Relaxed crystal structures

ScIrGa (Cmcm), relaxed in r2SCAN:
{"group": "Cmcm", "cell": {"a": 4.085, "b": 9.456, "c": 5.304}, "sites": [["Sc", "4c", 0, 0.2842, 0.25], ["Ir", "4c", 0, 0.5872, 0.25], ["Ga", "4a", 0, 0, 0]]}

ScPtCd (Cmcm), relaxed in r2SCAN:
{"group": "Cmcm", "cell": {"a": 4.509, "b": 8.897, "c": 5.641}, "sites": [["Sc", "4c", 0, 0.3041, 0.25], ["Pt", "4c", 0, 0.6231, 0.25], ["Cd", "4a", 0, 0, 0]]}

ScPtAl (Cmcm), relaxed in BEEF-vdW:
{"group": "Cmcm", "cell": {"a": 4.273, "b": 9.369, "c": 5.332}, "sites": [["Sc", "4c", 0, 0.2951, 0.25], ["Pt", "4c", 0, 0.5964, 0.25], ["Al", "4a", 0, 0, 0]]}

LiScPt (Cmcm), relaxed in BEEF-vdW:
{"group": "Cmcm", "cell": {"a": 4.28, "b": 9.395, "c": 5.215}, "sites": [["Sc", "4c", 0, 0.2928, 0.25], ["Pt", "4c", 0, 0.6044, 0.25], ["Li", "4a", 0, 0, 0]]}

LiScAu (Cmcm), relaxed in BEEF-vdW:
{"group": "Cmcm", "cell": {"a": 4.428, "b": 9.545, "c": 5.379}, "sites": [["Sc", "4c", 0, 0.2953, 0.25], ["Au", "4c", 0, 0.603, 0.25], ["Li", "4a", 0, 0, 0]]}

ScGa2 (Cmcm), relaxed in BEEF-vdW:
{"group": "Cmcm", "cell": {"a": 3.966, "b": 10.005, "c": 5.63}, "sites": [["Sc", "4c", 0, 0.3159, 0.25], ["Ga", "4c", 0, 0.619, 0.25], ["Ga", "4a", 0, 0, 0]]}

ScCuAu (Cmcm), relaxed in BEEF-vdW:
{"group": "Cmcm", "cell": {"a": 4.441, "b": 9.086, "c": 5.356}, "sites": [["Sc", "4c", 0, 0.2929, 0.25], ["Au", "4c", 0, 0.6063, 0.25], ["Cu", "4a", 0, 0, 0]]}

ScMgPt (Cmcm), relaxed in r2SCAN:
{"group": "Cmcm", "cell": {"a": 4.335, "b": 9.229, "c": 5.59}, "sites": [["Sc", "4c", 0, 0.2974, 0.25], ["Pt", "4c", 0, 0.6085, 0.25], ["Mg", "4a", 0, 0, 0]]}

ScNiZn (Cmcm), relaxed in r2SCAN:
{"group": "Cmcm", "cell": {"a": 4.041, "b": 8.915, "c": 5.082}, "sites": [["Sc", "4c", 0, 0.2943, 0.25], ["Ni", "4c", 0, 0.5894, 0.25], ["Zn", "4a", 0, 0, 0]]}
